Relaxed surfaces of ZnCl2 (R-3m)

Miller indices refer to the conventional cell with roughly a = 3.6 Å, c = 17.3 Å. A slab's termination, or an adsorbate's site, needn't be the most stable one. Unless it was free, the lattice is the bulk crystal's, which may come from another functional.

A (0001) slab (6 Cl and 3 Zn atoms), relaxed in r2SCAN+rVV10:
9
Lattice="3.5619 0 0 -1.781 3.0847 0 0 0 28.3308" pbc="T T F"
Cl 0 0 7.017
Zn 0 2.056 8.371
Cl 1.781 1.028 9.723
Cl 0 2.056 12.813
Zn 1.781 1.028 14.165
Cl 0 0 15.518
Cl 1.781 1.028 18.607
Zn 0 0 19.96
Cl 0 2.056 21.314

A (1 0 -1 10) slab (20 Cl and 10 Zn atoms), relaxed in r2SCAN+rVV10:
30
Lattice="3.5619 0 0 0 11.8168 0 0 0 28.9957" pbc="T T F"
Cl 0 6.4 7.123
Cl 0 3.326 8.12
Zn 1.781 4.817 8.051
Cl 1.781 9.142 8.532
Zn 0 7.602 9.205
Cl 0 0.009 10.028
Cl 1.781 6.055 10.037
Zn 1.781 10.271 10.719
Cl 0 8.72 11.399
Cl 1.781 2.682 11.536
Zn 0 1.118 12.211
Cl 1.781 11.38 12.9
Cl 0 5.339 13.075
Zn 1.781 3.775 13.733
Cl 0 2.214 14.403
Cl 1.781 7.999 14.592
Zn 0 6.438 15.263
Cl 1.781 4.873 15.921
Cl 0 10.649 16.096
Zn 1.781 9.094 16.785
Cl 0 7.531 17.46
Cl 1.781 1.493 17.597
Zn 0 11.758 18.276
Cl 0 4.158 18.959
Cl 1.781 10.204 18.968
Zn 1.781 2.611 19.791
Cl 0 1.071 20.464
Zn 0 5.396 20.944
Cl 1.781 6.887 20.875
Cl 1.781 3.813 21.873

A (01-18) slab (18 Cl and 9 Zn atoms), relaxed in r2SCAN+rVV10:
27
Lattice="3.5619 0 0 0 10.0784 0 0 0 31.6266" pbc="T T F"
Cl 0 2.951 7.319
Zn 1.781 2.312 8.662
Cl 1.781 10.033 8.791
Cl 0 2.369 10.484
Zn 0 10.042 10.539
Cl 0 7.577 10.567
Cl 1.781 9.958 12.224
Cl 1.781 5.07 12.325
Zn 1.781 7.516 12.269
Zn 0 5.018 14.03
Cl 0 7.463 13.97
Cl 0 2.576 14.114
Cl 1.781 4.978 15.731
Zn 1.781 2.533 15.813
Cl 1.781 0.088 15.896
Cl 0 2.49 17.513
Zn 0 0.048 17.597
Cl 0 7.681 17.657
Cl 1.781 10.074 19.302
Cl 1.781 5.187 19.402
Zn 1.781 7.629 19.358
Cl 0 2.696 21.142
Zn 0 5.102 21.087
Cl 0 7.568 21.06
Cl 1.781 5.111 22.836
Zn 1.781 2.754 22.964
Cl 0 2.115 24.307

A (10-17) slab (16 Cl and 8 Zn atoms), relaxed in r2SCAN+rVV10:
24
Lattice="3.5619 0 0 -1.781 9.2583 0 0 0 28.3615" pbc="T T F"
Cl 0 8.136 7.105
Cl 0 4.944 7.598
Zn 1.781 6.427 7.769
Cl 0 1.357 8.935
Zn 0 8.987 9.355
Cl 1.781 7.326 9.928
Cl 1.781 3.766 10.856
Zn 0 2.116 11.268
Cl 1.781 0.475 11.696
Cl 0 6.129 12.813
Zn 1.781 4.479 13.205
Cl 0 2.832 13.612
Cl 1.781 8.49 14.749
Zn 0 6.843 15.156
Cl 1.781 5.193 15.548
Cl 1.781 1.589 16.666
Zn 1.781 9.206 17.093
Cl 0 7.556 17.505
Cl 0 3.996 18.433
Zn 1.781 2.335 19.007
Cl 0 0.707 19.427
Zn 0 4.895 20.593
Cl 1.781 6.378 20.763
Cl 1.781 3.186 21.256

A (0001) slab (8 Cl and 4 Zn atoms), relaxed in r2SCAN+rVV10 with the first 4 atoms held:
12
Lattice="3.5619 0 0 -1.781 3.0847 0 0 0 34.154" pbc="T T F"
Zn 1.781 1.028 14.165
Cl 0 0 15.538
Cl 1.781 1.028 18.616
Zn 0 0 19.989
Cl 0 0 7.021
Zn 0 2.056 8.375
Cl 1.781 1.028 9.728
Cl 0 2.056 12.817
Cl 0 2.056 21.337
Cl 0 0 24.426
Zn 0 2.056 25.779
Cl 1.781 1.028 27.133
